Relaxed structures from a DFT study of the Si adatom on Pd/Si-terminated Fe2P-type Pd2Si(11-21)

They can include metastable forms and reference structures, such as a clean host or a free molecule. Learned potentials proposed many of the starting structures, and made any amorphous part.

A slab (Pd72Si37), relaxed in r2SCAN with the first 42 atoms held:
109
Lattice="4.9981 14.5252 0 -8.5377 7.2626 0 0 0 23" pbc="T T F"
Si -1.527 6.855 6.5
Si -2.707 14.118 6.5
Si 4.651 14.117 6.5
Pd -7.298 8.72 6.57
Pd 0.06 8.72 6.57
Pd -1.12 15.982 6.57
Pd -5.493 10.842 7.006
Pd 1.865 10.842 7.006
Pd 0.685 18.105 7.006
Pd -1.606 4.472 7.059
Pd -3.866 6.394 7.059
Pd -2.786 11.734 7.059
Pd -5.046 13.657 7.059
Pd 2.312 13.657 7.059
Pd -3.966 18.997 7.059
Pd -1.467 1.68 7.435
Pd -6.644 6.084 7.435
Pd 0.713 6.084 7.435
Pd -2.647 8.942 7.435
Pd -0.466 13.347 7.435
Pd -3.827 16.205 7.435
Si 0.486 3.455 7.688
Si -5.206 8.296 7.688
Si 2.152 8.297 7.688
Si -0.694 10.717 7.688
Si 0.972 15.559 7.688
Si -1.874 17.98 7.688
Si -3.193 4.896 8.876
Pd -1.606 6.761 8.946
Si -4.373 12.159 8.876
Si 2.985 12.159 8.876
Pd -2.786 14.024 8.946
Pd 4.572 14.024 8.946
Pd -7.159 8.884 9.382
Pd 0.199 8.884 9.382
Pd -4.452 9.776 9.435
Pd 2.905 9.776 9.435
Pd -6.712 11.698 9.435
Pd 0.646 11.698 9.435
Pd -0.981 16.146 9.382
Pd 1.726 17.038 9.435
Pd -0.534 18.961 9.435
Pd -5.471 14.236 9.841
Si -1.149 1.553 9.936
Pd -0.962 4.147 9.911
Pd -4.271 6.977 9.873
Si -2.333 8.809 9.934
Pd -2.144 11.402 9.896
Pd 1.898 14.244 9.863
Pd -3.319 18.664 9.904
Si 0.518 6.349 9.985
Si -6.837 6.353 9.98
Si -0.663 13.612 9.993
Si -3.507 16.074 9.951
Si -6.123 10.126 11.241
Si 1.238 10.129 11.247
Si 0.054 17.385 11.24
Pd -3.379 4.714 11.378
Pd -4.556 11.984 11.399
Pd 2.801 11.985 11.367
Pd 0.118 2.291 11.835
Pd -1.394 6.654 11.761
Pd -6.156 7.753 11.813
Pd 1.207 7.761 11.815
Pd -1.062 9.539 11.829
Pd -2.591 13.949 11.803
Pd 4.767 13.941 11.757
Pd 0.019 15.014 11.822
Pd -2.238 16.817 11.851
Pd 1.157 4.898 12.114
Pd -3.824 9.305 12.057
Pd -0.036 12.158 12.106
Pd -4.992 16.579 12.058
Pd 2.357 16.569 12.054
Pd -1.212 19.427 12.097
Si -3.903 6.817 12.437
Si -5.069 14.115 12.389
Si 2.266 14.086 12.435
Si -2.419 11.563 12.533
Si -1.252 4.305 12.581
Si -3.606 18.838 12.571
Pd -5.948 10.131 13.708
Pd 1.411 10.111 13.728
Pd 0.237 17.4 13.707
Si -7.542 8.244 13.867
Si -0.165 8.239 13.874
Si -1.325 15.543 13.885
Pd -2.512 7.9 14.105
Pd 3.639 15.175 14.111
Pd -3.138 5.115 14.186
Pd 3.038 12.389 14.178
Pd -3.713 15.193 14.183
Pd -0.406 5.922 14.279
Pd -4.308 12.357 14.289
Pd -1.586 13.196 14.329
Pd -2.754 20.451 14.256
Si -2.474 2.733 14.446
Pd -5.256 7.326 14.388
Pd 2.113 7.258 14.374
Si -3.672 9.929 14.448
Pd -1.3 10.433 14.438
Pd 0.904 14.559 14.402
Si -4.815 17.312 14.44
Pd -0.098 3.15 14.466
Si -5.585 4.975 14.54
Si 0.612 12.221 14.549
Pd -2.439 17.688 14.493
Si -6.812 12.196 14.553
Si -3.236 13.692 15.934

A slab (Pd72Si37), relaxed in r2SCAN with the first 42 atoms held:
109
Lattice="4.9981 14.5252 0 -8.5377 7.2626 0 0 0 23" pbc="T T F"
Si -1.527 6.855 6.5
Si -2.707 14.118 6.5
Si 4.651 14.117 6.5
Pd -7.298 8.72 6.57
Pd 0.06 8.72 6.57
Pd -1.12 15.982 6.57
Pd -5.493 10.842 7.006
Pd 1.865 10.842 7.006
Pd 0.685 18.105 7.006
Pd -1.606 4.472 7.059
Pd -3.866 6.394 7.059
Pd -2.786 11.734 7.059
Pd -5.046 13.657 7.059
Pd 2.312 13.657 7.059
Pd -3.966 18.997 7.059
Pd -1.467 1.68 7.435
Pd -6.644 6.084 7.435
Pd 0.713 6.084 7.435
Pd -2.647 8.942 7.435
Pd -0.466 13.347 7.435
Pd -3.827 16.205 7.435
Si 0.486 3.455 7.688
Si -5.206 8.296 7.688
Si 2.152 8.297 7.688
Si -0.694 10.717 7.688
Si 0.972 15.559 7.688
Si -1.874 17.98 7.688
Si -3.193 4.896 8.876
Pd -1.606 6.761 8.946
Si -4.373 12.159 8.876
Si 2.985 12.159 8.876
Pd -2.786 14.024 8.946
Pd 4.572 14.024 8.946
Pd -7.159 8.884 9.382
Pd 0.199 8.884 9.382
Pd -4.452 9.776 9.435
Pd 2.905 9.776 9.435
Pd -6.712 11.698 9.435
Pd 0.646 11.698 9.435
Pd -0.981 16.146 9.382
Pd 1.726 17.038 9.435
Pd -0.534 18.961 9.435
Pd -0.966 4.144 9.838
Si -6.827 6.371 9.936
Pd -4.296 6.974 9.899
Pd -2.14 11.418 9.861
Si -0.644 13.639 9.939
Pd -5.478 14.242 9.905
Pd 1.888 14.24 9.914
Pd -3.325 18.689 9.869
Si -1.173 1.532 9.982
Si 0.532 6.378 9.953
Si -2.352 8.793 9.992
Si -3.529 16.061 9.977
Si -6.094 10.106 11.248
Si 1.259 10.103 11.241
Si 0.082 17.366 11.241
Pd -3.336 4.687 11.399
Pd -4.515 11.95 11.367
Pd 2.836 11.946 11.377
Pd 0.112 2.438 11.813
Pd -1.718 6.946 11.803
Pd -6.313 7.742 11.832
Pd -1.077 9.689 11.822
Pd -2.908 14.209 11.756
Pd 4.421 14.225 11.76
Pd -0.118 15.008 11.837
Pd -2.256 16.955 11.813
Pd 1.062 7.749 11.852
Pd 1.27 4.993 12.057
Pd -3.889 9.177 12.107
Pd 0.084 12.245 12.054
Pd -5.062 16.445 12.098
Pd 2.291 16.455 12.117
Pd -1.098 19.504 12.056
Si -1.151 4.525 12.386
Si -2.355 11.759 12.432
Si -3.542 19.03 12.433
Si -4.098 6.729 12.535
Si -5.263 13.987 12.572
Si 2.087 13.981 12.583
Pd -6.143 10.276 13.728
Pd 1.239 10.287 13.708
Pd 0.054 17.54 13.708
Si -7.741 8.423 13.873
Si -0.344 8.447 13.883
Si -1.553 15.666 13.867
Pd -1.503 13.287 14.107
Pd -2.7 20.576 14.099
Pd -0.305 6.033 14.18
Pd -4.158 12.252 14.177
Pd 3.188 12.252 14.185
Pd -3.013 4.995 14.29
Pd -2.618 7.814 14.331
Pd -3.807 15.088 14.259
Pd 3.548 15.075 14.284
Pd -0.539 3.249 14.371
Si -5.509 5.23 14.448
Pd -5.391 7.652 14.441
Pd -1.675 10.488 14.399
Si -6.576 12.549 14.44
Si 0.732 12.522 14.446
Pd -2.828 17.775 14.386
Pd 1.954 7.692 14.496
Pd 0.762 14.933 14.471
Si -5.094 17.073 14.543
Si -2.771 2.494 14.558
Si -3.935 9.826 14.552
Si -1.861 6.263 15.934
